Relaxed structures: Imma Ca3GeO(110) on P63/mmc WSe2(0001)

2 cells of Ca3GeO(110) on 8 of WSe2(0001), with [001] along [11-20]; the film is strained by −0.6% and −1.1% in the plane and +0.6% along its normal. The learned potential PET-MAD placed the film on the substrate, for up to three pairs of terminations. DFT then relaxed up to 6 Å on each side of the interface, with the rest of the substrate held and the rest of the film rigid, and the same atoms of each slab alone.

The strained slab of Imma Ca3GeO(110) alone (54 Ca, 18 Ge and 18 O atoms), relaxed in r2SCAN+rVV10:
90
Lattice="6.5986 0 0 0 11.4292 0 0 0 38.4" pbc="T T F"
Ca 3.421 5.787 7.006
Ge 4.49 3.102 7.06
Ca 0.895 3.174 7.121
Ca 5.546 0.412 7.312
O 0.918 1.229 8.346
O 4.493 6.822 8.505
Ca 6.211 7.869 9.336
Ca 2.944 2.17 9.385
Ge 1.357 5.048 9.642
Ca 4.854 4.932 9.65
Ca 1.419 10.812 9.661
Ge 4.513 10.649 9.797
Ca 3.046 7.715 9.9
Ca 6.241 2.058 9.987
O 1.207 8.807 10.932
O 4.493 3.065 11.087
Ca 2.786 4.135 12.213
Ca 6.104 9.8 12.243
Ca 0.96 6.873 12.326
Ge 1.194 1.159 12.43
Ca 4.238 1.164 12.403
Ge 4.513 6.875 12.467
Ca 2.8 9.624 12.517
Ca 6.043 3.936 12.605
O 1.195 4.976 13.747
O 4.494 10.69 13.747
Ca 6.158 0.366 14.983
Ca 2.859 6.081 14.983
Ca 1.448 3.082 15.117
Ge 4.506 3.073 15.107
Ge 1.207 8.787 15.107
Ca 4.747 8.796 15.117
Ca 2.851 0.072 15.223
Ca 6.151 5.786 15.223
O 1.196 1.166 16.474
O 4.495 6.881 16.474
Ca 6.134 2.265 17.717
Ca 2.835 7.98 17.717
Ge 1.187 4.972 17.837
Ca 4.242 4.97 17.831
Ca 0.943 10.684 17.831
Ge 4.486 10.687 17.837
Ca 2.836 1.964 17.955
Ca 6.136 7.679 17.955
O 4.494 3.072 19.2
O 1.195 8.787 19.2
Ca 6.158 4.178 20.436
Ca 2.859 9.892 20.436
Ge 1.207 1.169 20.56
Ca 4.747 1.178 20.57
Ca 1.448 6.893 20.57
Ge 4.506 6.884 20.56
Ca 2.851 3.883 20.675
Ca 6.151 9.597 20.675
O 1.196 4.978 21.927
O 4.495 10.692 21.927
Ca 2.835 0.362 23.17
Ca 6.134 6.076 23.17
Ca 0.943 3.066 23.284
Ge 4.486 3.069 23.289
Ge 1.187 8.783 23.289
Ca 4.242 8.781 23.284
Ca 6.136 0.061 23.408
Ca 2.836 5.776 23.408
O 1.195 1.169 24.653
O 4.494 6.883 24.653
Ca 2.859 2.274 25.889
Ge 1.172 4.988 25.932
Ca 6.158 7.989 25.889
Ca 1.488 10.704 25.988
Ge 4.501 10.704 25.96
Ca 4.757 4.995 26.077
Ca 6.159 2.029 26.165
Ca 2.849 7.693 26.172
O 1.194 8.813 27.325
O 4.472 3.063 27.459
Ca 6.096 9.91 28.406
Ca 2.665 4.181 28.504
Ge 1.185 1.238 28.597
Ge 4.356 6.834 28.734
Ca 4.235 1.084 28.779
Ca 0.801 6.974 28.796
Ca 2.774 9.67 28.991
Ca 6.099 3.983 29.088
O 1.205 5.064 29.909
O 4.787 10.66 30.071
Ca 0.194 0.038 31.101
Ca 4.839 8.71 31.263
Ge 1.235 8.778 31.327
Ca 2.297 6.101 31.399

The interface (54 Ca, 18 Ge, 18 O, 64 Se and 32 W atoms), relaxed in r2SCAN+rVV10:
186
Lattice="6.5986 0 0 0 11.4292 0 0 0 64" pbc="T T F"
Se 1.656 0.946 7.597
Se 4.955 0.946 7.597
Se 0.006 3.803 7.597
Se 3.306 3.803 7.597
Se 1.656 6.66 7.597
Se 4.955 6.66 7.597
Se 0.006 9.518 7.597
Se 3.306 9.518 7.597
W 0.004 1.898 9.261
W 3.303 1.898 9.261
W 1.653 4.755 9.261
W 4.953 4.755 9.261
W 0.004 7.613 9.261
W 3.303 7.613 9.261
W 1.653 10.47 9.261
W 4.953 10.47 9.261
Se 1.653 0.945 10.921
Se 4.953 0.945 10.921
Se 0.004 3.803 10.921
Se 3.303 3.803 10.921
Se 1.653 6.66 10.921
Se 4.953 6.66 10.921
Se 0.004 9.517 10.921
Se 3.303 9.517 10.921
Se 0 1.905 14.237
Se 3.299 1.905 14.237
Se 1.65 4.762 14.237
Se 4.949 4.762 14.237
Se 0 7.619 14.237
Se 3.299 7.619 14.237
Se 1.65 10.477 14.237
Se 4.949 10.477 14.237
W 1.65 0.952 15.903
W 4.949 0.952 15.903
W 0 3.81 15.903
W 3.299 3.81 15.903
W 1.65 6.667 15.903
W 4.949 6.667 15.903
W 0 9.524 15.903
W 3.299 9.524 15.903
Se 0 1.905 17.57
Se 3.299 1.905 17.57
Se 1.65 4.762 17.57
Se 4.949 4.762 17.57
Se 0 7.619 17.57
Se 3.299 7.619 17.57
Se 1.65 10.477 17.57
Se 4.949 10.477 17.57
Se 1.65 0.952 20.779
Se 4.949 0.952 20.779
Se 0 3.81 20.779
Se 3.299 3.81 20.779
Se 1.65 6.667 20.779
Se 4.949 6.667 20.779
Se 0 9.524 20.779
Se 3.299 9.524 20.779
W 0 1.905 22.445
W 3.299 1.905 22.445
W 1.65 4.762 22.445
W 4.949 4.762 22.445
W 0 7.619 22.445
W 3.299 7.619 22.445
W 1.65 10.477 22.445
W 4.949 10.477 22.445
Se 1.65 0.952 24.111
Se 4.949 0.952 24.111
Se 0 3.81 24.111
Se 3.299 3.81 24.111
Se 1.65 6.667 24.111
Se 4.949 6.667 24.111
Se 0 9.524 24.111
Se 3.299 9.524 24.111
Se 3.244 1.934 27.408
Se 6.558 1.938 27.397
Se 1.603 4.764 27.387
Se 4.901 4.784 27.436
Se 3.247 7.657 27.385
Se 6.538 7.655 27.378
Se 1.597 10.521 27.429
Se 4.899 10.531 27.408
W 1.587 6.682 29.039
W 1.591 1.013 29.088
W 4.91 1.019 29.083
W 3.228 3.821 29.081
W 6.576 3.816 29.078
W 4.897 6.721 29.064
W 6.534 9.546 29.068
W 3.258 9.556 29.07
Se 3.208 7.628 30.703
Se 6.571 7.636 30.719
Se 4.9 10.544 30.718
Se 3.24 1.943 30.791
Se 6.562 1.95 30.803
Se 1.599 4.792 30.764
Se 4.907 4.803 30.776
Se 1.591 10.503 30.777
O 4.809 8.642 32.819
Ca 2.889 9.097 33.411
Ca 1.954 0.916 33.521
Ca 3.271 4.042 33.465
Ca 5.274 6.762 33.531
Ca 6.172 9.982 33.569
Ca 6.53 3.68 33.667
Ge 4.893 1.18 33.882
Ge 1.6 6.492 33.886
O 1.589 10.533 34.829
O 4.924 4.782 34.865
Ge 1.618 2.898 36.228
Ca 3.333 5.921 36.229
Ca 0.069 0.234 36.268
Ca 4.669 2.913 36.328
Ca 1.356 8.614 36.281
Ca 3.369 11.25 36.31
Ca 0.003 5.615 36.388
Ge 4.93 8.613 36.42
O 4.939 1.004 37.694
O 1.633 6.702 37.694
Ca 6.586 2.098 38.897
Ca 3.287 7.813 38.897
Ca 1.875 4.813 39.031
Ge 4.934 4.804 39.021
Ge 1.635 10.519 39.021
Ca 5.175 10.528 39.031
Ca 3.279 1.804 39.136
Ca 6.578 7.518 39.136
O 1.623 2.898 40.388
O 4.923 8.613 40.388
Ca 6.562 3.997 41.631
Ca 3.263 9.712 41.631
Ca 1.371 0.987 41.744
Ca 4.67 6.701 41.744
Ge 4.914 0.989 41.75
Ge 1.615 6.704 41.75
Ca 3.264 3.696 41.868
Ca 6.563 9.411 41.868
O 4.922 4.804 43.114
O 1.623 10.519 43.114
Ca 3.287 0.195 44.35
Ca 6.586 5.909 44.35
Ge 1.635 2.901 44.473
Ca 5.175 2.91 44.484
Ca 1.875 8.624 44.484
Ge 4.934 8.615 44.473
Ca 3.279 5.615 44.589
Ca 6.578 11.329 44.589
O 4.923 0.995 45.84
O 1.623 6.709 45.84
Ca 3.263 2.094 47.084
Ca 6.562 7.808 47.084
Ca 1.371 4.798 47.197
Ge 4.914 4.8 47.203
Ge 1.615 10.515 47.203
Ca 4.67 10.513 47.197
Ca 6.563 1.793 47.321
Ca 3.264 7.507 47.321
O 1.623 2.901 48.566
O 4.922 8.615 48.566
Ca 3.287 4.006 49.803
Ca 6.586 9.72 49.803
Ca 1.875 1.006 49.936
Ge 4.934 0.997 49.926
Ge 1.635 6.712 49.926
Ca 5.175 6.721 49.936
Ca 6.578 3.711 50.042
Ca 3.279 9.426 50.042
O 4.924 4.796 51.257
O 1.637 10.529 51.263
Ca 3.263 5.841 52.517
Ca 0.077 0.277 52.642
Ge 1.622 2.888 52.578
Ca 1.37 8.602 52.57
Ge 4.936 8.636 52.623
Ca 4.654 2.906 52.729
Ca 6.591 5.567 52.736
Ca 3.349 11.287 52.669
O 1.63 6.683 54.012
O 4.852 0.994 54.159
Ca 3.322 7.742 55.069
Ge 4.895 5.085 55.194
Ge 1.614 10.214 55.222
Ca 5.217 10.528 55.252
Ca 2.723 1.504 55.411
Ca 1.953 4.639 55.419
Ca 0.033 7.504 55.355
Ca 6.136 2.47 55.692
O 1.458 2.836 56.373

The strained slab of Imma Ca3GeO(110) alone (54 Ca, 18 Ge and 18 O atoms), relaxed in r2SCAN+rVV10:
90
Lattice="6.5986 0 0 0 11.4292 0 0 0 38.4" pbc="T T F"
O 4.733 8.691 7.293
Ca 2.802 9.059 7.935
Ca 5.989 10.037 8.25
Ca 3.31 4.051 8.328
Ca 5.236 6.905 8.271
Ca 1.906 0.988 8.423
Ge 4.892 1.325 8.451
Ge 1.576 6.442 8.509
Ca 6.585 3.787 8.584
O 1.538 10.525 9.504
O 4.918 4.85 9.671
Ca 1.345 8.612 10.917
Ca 0.025 0.203 11.01
Ge 1.62 2.888 11.019
Ca 3.293 5.965 10.956
Ca 4.664 2.93 11.099
Ge 4.912 8.646 11.091
Ca 3.345 11.237 11.052
Ca 6.552 5.685 11.163
O 4.92 1.01 12.401
O 1.614 6.739 12.409
Ca 6.569 2.124 13.624
Ca 3.27 7.839 13.624
Ge 4.918 4.83 13.748
Ge 1.618 10.545 13.748
Ca 1.859 4.839 13.758
Ca 5.159 10.554 13.758
Ca 3.263 1.829 13.863
Ca 6.562 7.544 13.863
O 1.607 2.924 15.114
O 4.906 8.639 15.114
Ca 6.546 4.023 16.358
Ca 3.247 9.737 16.358
Ca 1.354 1.013 16.471
Ge 4.898 1.015 16.477
Ge 1.599 6.73 16.477
Ca 4.654 6.727 16.471
Ca 3.248 3.722 16.595
Ca 6.547 9.437 16.595
O 4.906 4.83 17.84
O 1.606 10.544 17.84
Ca 3.27 0.221 19.077
Ca 6.569 5.935 19.077
Ge 1.618 2.927 19.2
Ca 5.159 2.936 19.21
Ge 4.918 8.641 19.2
Ca 1.859 8.65 19.21
Ca 3.263 5.64 19.316
Ca 6.562 11.355 19.316
O 4.906 1.02 20.567
O 1.607 6.735 20.567
Ca 3.247 2.119 21.81
Ca 6.546 7.834 21.81
Ca 1.354 4.824 21.924
Ge 4.898 4.826 21.93
Ge 1.599 10.541 21.93
Ca 4.654 10.538 21.924
Ca 6.547 1.819 22.048
Ca 3.248 7.533 22.048
O 1.606 2.926 23.293
O 4.906 8.641 23.293
Ca 3.27 4.032 24.529
Ca 6.569 9.746 24.529
Ca 1.859 1.032 24.663
Ge 4.918 1.023 24.653
Ge 1.618 6.738 24.653
Ca 5.159 6.747 24.663
Ca 6.562 3.737 24.768
Ca 3.263 9.451 24.768
O 4.908 4.822 25.984
O 1.62 10.555 25.989
Ca 3.246 5.867 27.244
Ge 1.606 2.914 27.305
Ca 1.354 8.628 27.297
Ca 0.06 0.303 27.369
Ge 4.92 8.662 27.35
Ca 3.333 11.313 27.396
Ca 4.638 2.932 27.456
Ca 6.574 5.593 27.462
O 1.613 6.709 28.738
O 4.835 1.02 28.886
Ca 3.306 7.768 29.796
Ge 4.879 5.111 29.921
Ge 1.597 10.24 29.948
Ca 5.201 10.554 29.979
Ca 2.706 1.53 30.138
Ca 1.937 4.665 30.146
Ca 0.017 7.53 30.082
Ca 6.119 2.495 30.419
O 1.442 2.862 31.1
